Relaxed structures: P63/mmc Hf(0001) on R-3m Bi(01-12)

15 cells of Hf(0001) on 6 of Bi(01-12), with [11-20] along [01-1-1]; the film is strained by +0.4% and −1.5% in the plane and +0.2% along its normal. The learned potential PET-MAD placed the film on the substrate, for up to three pairs of terminations. DFT then relaxed up to 6 Å on each side of the interface, with the rest of the substrate held and the rest of the film rigid, and the same atoms of each slab alone.

The strained slab of P63/mmc Hf(0001) alone (Hf75), relaxed in r2SCAN+rVV10:
75
Lattice="0 9.5832 0 -13.5711 -4.7916 0 0 0 23.04" pbc="T T F"
Hf -11.008 -3.187 6.577
Hf -8.293 -1.59 6.576
Hf -11.008 0.007 6.577
Hf -5.579 0.008 6.577
Hf -0.151 0.008 6.577
Hf -8.293 1.604 6.577
Hf -2.865 1.604 6.577
Hf -11.008 3.202 6.576
Hf -5.58 3.202 6.576
Hf -0.151 3.202 6.576
Hf -8.293 4.799 6.577
Hf -2.865 4.799 6.577
Hf -5.579 6.396 6.577
Hf -0.151 6.396 6.577
Hf -2.865 7.993 6.577
Hf -9.166 -3.187 8.949
Hf -11.881 -1.59 8.949
Hf -6.452 -1.59 8.949
Hf -9.166 0.007 8.949
Hf -3.737 0.007 8.949
Hf -11.88 1.604 8.949
Hf -6.452 1.604 8.949
Hf -1.024 1.605 8.949
Hf -9.166 3.201 8.948
Hf -3.738 3.201 8.948
Hf -11.88 4.798 8.949
Hf -6.452 4.798 8.949
Hf -1.023 4.799 8.949
Hf -3.738 6.396 8.949
Hf -1.024 7.993 8.949
Hf -11 -3.183 11.519
Hf -8.286 -1.586 11.519
Hf -11 0.011 11.519
Hf -5.572 0.011 11.519
Hf -0.143 0.011 11.519
Hf -8.286 1.608 11.519
Hf -2.858 1.609 11.519
Hf -11 3.206 11.519
Hf -5.572 3.206 11.519
Hf -0.143 3.206 11.519
Hf -8.286 4.803 11.519
Hf -2.858 4.803 11.519
Hf -5.572 6.4 11.519
Hf -0.143 6.4 11.519
Hf -2.858 7.997 11.519
Hf -9.162 -3.189 14.087
Hf -11.876 -1.592 14.087
Hf -6.448 -1.592 14.087
Hf -9.162 0.005 14.087
Hf -3.733 0.005 14.087
Hf -11.876 1.602 14.087
Hf -6.448 1.602 14.087
Hf -1.019 1.602 14.087
Hf -9.162 3.2 14.087
Hf -3.733 3.2 14.087
Hf -11.876 4.797 14.087
Hf -6.448 4.797 14.087
Hf -1.019 4.797 14.087
Hf -3.733 6.394 14.087
Hf -1.019 7.991 14.087
Hf -11.001 -3.197 16.513
Hf -8.287 -1.6 16.513
Hf -11.001 -0.003 16.513
Hf -5.573 -0.003 16.513
Hf -0.145 -0.003 16.513
Hf -8.287 1.594 16.513
Hf -2.859 1.594 16.513
Hf -11.001 3.192 16.513
Hf -5.573 3.192 16.513
Hf -0.145 3.192 16.513
Hf -8.287 4.789 16.513
Hf -2.859 4.789 16.513
Hf -5.573 6.386 16.513
Hf -0.145 6.386 16.513
Hf -2.859 7.983 16.513
